Relaxed structures: amorphous Ti91Bi9 oxide

A learned potential made each cell by melting and quenching, and DFT then relaxed it at 0 K.

A cell of the glass, with its volume free (Bi4O68Ti31), relaxed in r2SCAN+rVV10:
103
Lattice="10.7166 0 0 0 10.7166 0 0 0 10.7166" pbc="T T T"
O 6.225 1.944 0.236
O 8.729 3.353 0.196
O 4.012 6.873 0.194
O 6.152 5.401 0.344
Bi 1.922 2.895 0.613
Ti 1.651 9.983 0.633
O 3.844 1.944 0.706
O 9.84 8.599 0.667
Ti 8.025 1.795 0.846
Ti 7.926 4.824 0.897
Ti 2.094 6.169 0.934
O 1.668 7.989 1.24
Ti 5.665 7.188 1.332
O 2.995 10.095 1.688
Ti 5.22 2.485 1.927
O 7.497 7.614 1.892
O 6.931 3.432 1.983
O 4.177 4.041 2.038
O 1.102 5.017 2.045
O 4.786 8.471 2.219
O 0.438 10.468 2.178
O 6.78 0.978 2.437
O 9.35 1.635 2.354
Ti 10.106 8.862 2.44
O 8.431 5.202 2.664
O 3.172 6.488 2.733
Ti 2.895 8.363 2.706
O 1.626 2.395 2.788
O 5.861 6.104 3.021
O 8.675 9.801 3.014
O 4.317 1.412 3.333
Ti 0.307 1.235 3.409
O 1.018 8.351 3.518
Ti 8.177 0.722 3.625
Ti 4.345 5.128 3.56
Ti 7.776 6.896 3.63
O 9.534 7.431 3.634
Ti 7.263 3.992 3.807
Ti 0.889 4.349 3.823
Bi 5.326 10.172 3.766
O 5.502 3.688 4.112
Ti 2.943 2.138 4.337
O 2.65 4.13 4.34
O 3.33 9.19 4.296
O 10.646 2.953 4.473
O 8.073 2.577 4.586
O 1.771 0.739 4.687
O 9.888 0.617 4.858
O 7.556 5.444 5.032
O 10.64 5.472 4.981
Ti 0.441 7.439 4.973
O 7.055 0.275 5.054
O 7.236 8.04 5.107
O 4.714 5.954 5.511
O 2.057 6.661 5.497
O 4.699 10.627 5.927
O 3.602 2.339 6.001
O 1.057 9.019 6.006
Ti 9.3 2.314 6.113
Ti 3.014 9.795 6.067
O 9.718 7.459 6.22
Ti 0.163 10.589 6.431
Ti 6.193 5.567 6.61
Ti 9.45 5.595 6.607
Ti 3.293 6.452 6.726
Ti 8.047 8.286 6.729
O 9.247 9.74 6.689
Ti 6.369 0.447 6.786
O 8.938 3.867 6.835
O 0.19 1.806 6.943
O 5.877 3.894 6.883
O 3.696 8.354 6.903
O 2.059 0.139 7.297
O 8.18 1.244 7.306
O 7.788 6.458 7.354
Ti 4.235 3.081 7.496
O 2.943 4.556 7.517
O 6.825 9.633 7.606
O 0.016 5.632 7.855
O 5.473 1.542 7.955
O 5.109 6.165 8.182
O 2.352 6.788 8.339
O 10.575 10.666 8.494
Ti 1.343 1.428 8.553
Ti 8.746 10.543 8.593
O 3.133 1.996 8.769
Ti 1.531 4.959 8.791
Bi 0.562 7.917 8.88
O 8.669 8.658 8.981
O 0.92 3.253 9.076
O 4.957 3.612 9.341
Bi 4.332 8.513 9.254
O 2.166 9.143 9.729
Ti 4.815 1.483 9.802
Ti 4.755 5.274 9.833
O 4.736 10.483 9.964
O 8.431 0.551 10.259
O 0.827 6.213 10.255
O 1.328 0.91 10.418
O 2.837 4.808 10.353
O 8.616 6.18 10.52
O 6.347 8.087 10.495
Ti 8.212 7.894 10.65

A cell of the glass, with its volume free (Bi4O66Ti30), relaxed in r2SCAN+rVV10:
100
Lattice="10.6624 0 0 0 10.6624 0 0 0 10.6624" pbc="T T T"
O 1.106 0.874 0.114
O 2.293 4.245 0.149
O 2.09 6.899 0.125
O 6.739 10.507 0.133
Ti 10.23 1.709 0.438
O 10.061 6.356 0.626
Bi 4.143 3.088 0.807
O 7.983 8.166 0.983
Ti 8.366 6.143 1.099
O 2.82 9.339 1.166
O 0.19 8.811 1.266
O 9.324 0.117 1.369
Ti 2.599 0.48 1.377
O 6.556 2.309 1.614
Ti 2.252 5.724 1.558
Ti 6.128 0.517 1.724
O 8.826 4.281 1.673
O 5.576 8.703 1.703
O 3.809 4.898 2.018
O 6.544 5.312 2.059
O 4.375 0.383 2.168
O 10.549 2.469 2.173
O 2.407 2.105 2.476
Ti 3.941 8.841 2.457
Ti 7.23 3.79 2.603
O 0.885 5.201 2.65
O 3.107 7.137 2.732
Ti 7.188 8.484 2.66
Ti 10.402 9.769 2.834
O 1.363 10.649 2.879
Ti 10.169 4.062 3.05
O 8.472 6.791 3.067
O 7.004 10.4 3.084
Ti 1.125 1.689 3.766
O 5.592 3.577 3.808
O 8.75 9.127 3.774
Bi 4.72 5.605 3.852
O 0.317 8.285 3.91
O 6.067 7.838 4.026
O 10.062 0.535 4.146
O 8.468 4.205 4.101
O 3.507 9.327 4.228
O 7.526 1.852 4.357
Ti 9.317 7.383 4.542
O 10.637 3.095 4.613
Ti 8.27 0.191 4.72
Bi 2.067 7.622 4.941
O 4.811 0.942 4.998
O 3.002 4.592 4.971
Ti 5.837 2.412 5.153
O 2.226 1.767 5.325
O 10.499 6.173 5.32
Ti 8.809 3.145 5.658
Ti 6.261 8.245 5.799
O 7.262 9.868 5.844
Ti 3.59 10.509 5.766
O 7.979 7.391 5.854
O 4.88 6.778 6.089
O 1.853 9.549 6.057
Ti 2.682 3.401 6.213
O 7.023 3.294 6.295
O 8.87 1.355 6.517
O 4.861 9.393 6.512
O 4.533 3.09 6.612
O 9.805 8.92 6.722
O 9.327 4.247 7.024
O 1.221 4.278 7.086
Ti 0.075 5.713 7.1
O 1.416 7.202 7.144
Ti 0.753 9.331 7.514
O 3.404 0.263 7.739
Ti 5.008 6.461 7.832
O 6.531 7.875 7.843
Ti 8.463 8.228 7.775
O 6.2 1.257 7.948
O 6.357 5.112 7.934
O 9.106 6.464 8.01
O 0.691 0.345 8.117
Ti 5.805 3.139 8.057
Ti 8.075 1.201 8.174
O 3.453 5.532 8.211
O 2.382 2.675 8.43
Ti 8.061 4.887 8.547
O 7.778 9.973 8.542
Bi 5.292 9.877 8.642
O 7.728 3.046 8.781
Ti 2.42 6.982 8.843
O 4.071 7.85 8.766
Ti 2.239 0.982 8.949
O 0.736 5.78 9.019
O 1.431 8.654 9.161
Ti 1.302 4.018 9.259
O 4.966 3.464 9.532
O 9.489 8.583 9.498
O 9.075 0.966 9.778
O 10.537 3.184 9.934
O 7.717 5.59 10.161
O 3.512 0.999 10.406
Ti 8.476 9.885 10.536
Ti 0.289 7.781 10.551

A cell of the glass, with its volume free (Bi4O66Ti30), relaxed in r2SCAN+rVV10:
100
Lattice="10.5962 0 0 0 10.5962 0 0 0 10.5962" pbc="T T T"
O 4.316 7.034 0.019
O 2.826 0.284 0.061
Bi 5.865 4.628 0.433
Ti 2.529 7.032 0.379
O 0.176 10.453 0.409
O 1.055 2.755 0.452
Ti 9.085 6.399 0.683
O 8.084 9.704 0.775
O 4.912 2.583 1.08
O 9.883 4.871 1.22
Ti 1.294 4.221 1.332
O 9.955 7.858 1.395
O 9.392 1.8 1.508
O 7.355 3.458 1.621
O 7.519 6.24 1.562
O 2.871 8.555 1.728
Ti 9.684 9.61 1.676
Bi 6.495 1.188 1.814
Ti 2.788 10.452 1.796
O 3.008 3.885 2.053
Ti 9.085 3.4 2.228
O 2.086 6.288 2.167
O 5.117 5.634 2.342
O 4.408 0.432 2.369
O 2.219 1.485 2.761
O 1.095 9.863 2.857
Ti 3.852 2.382 3.063
O 0.417 3.84 3.052
Ti 3.506 5.42 3.124
O 8.55 9.976 3.212
Ti 6.594 6.555 3.275
O 6.192 8.252 3.279
Ti 2.033 8.11 3.423
O 5.671 2.131 3.821
O 0.405 7.625 4.024
O 8.768 3.266 4.075
O 8.226 7.072 4.208
Ti 1.547 0.585 4.336
O 3.7 4.032 4.35
Ti 7.595 9.008 4.324
O 10.48 1.063 4.398
O 3.219 6.817 4.374
O 2.73 9.453 4.595
Ti 10.454 3.757 4.787
O 5.742 5.929 4.838
O 3.516 1.612 4.86
Ti 9.785 7.192 5.239
O 6.522 10.296 5.19
Bi 8.517 1.281 5.401
O 1.365 2.733 5.375
O 10.279 5.423 5.378
Ti 5.288 1.453 5.556
O 9.119 9.103 5.565
Ti 4.362 6.304 5.938
Ti 2.988 3.35 6.043
O 1.717 0.379 6.334
O 6.82 2.452 6.318
O 2.941 5.099 6.574
O 1.675 7.943 6.559
Ti 2.906 9.458 6.553
O 4.556 0.011 6.663
O 9.881 3.089 6.65
O 7.092 7.858 6.74
O 4.405 8.012 6.696
O 4.587 2.821 6.843
Ti 5.977 9.35 7.035
O 9.749 0.571 7.067
Ti 0.655 1.717 7.145
O 9.684 7.312 7.2
Ti 6.268 3.882 7.435
O 7.91 4.961 7.443
Ti 9.16 9.335 7.445
O 5.232 5.564 7.451
O 7.402 10.353 7.664
O 2.017 3.072 7.778
Ti 9.65 4.473 8.069
O 0.646 5.474 8.087
Ti 1.001 7.42 8.097
Ti 7.831 6.854 8.211
O 0.18 9.216 8.309
O 2.778 9.571 8.372
Ti 2.454 4.784 8.627
O 2.88 6.681 8.618
O 5.554 8.92 8.825
O 0.851 1.094 8.915
Ti 4.817 7.223 8.851
O 8.328 8.507 9.026
O 6.252 3.215 9.055
O 9.716 3.263 9.318
O 6.468 6.5 9.361
O 9.072 5.98 9.478
O 8.692 0.845 9.604
Bi 4.331 1.87 9.602
O 3.815 4.103 9.57
Ti 1.438 10.003 9.56
Ti 7.428 10.162 9.695
O 1.345 8.084 10.049
O 5.985 0.556 10.321
Ti 10.16 1.684 10.321
O 1.747 5.362 10.47
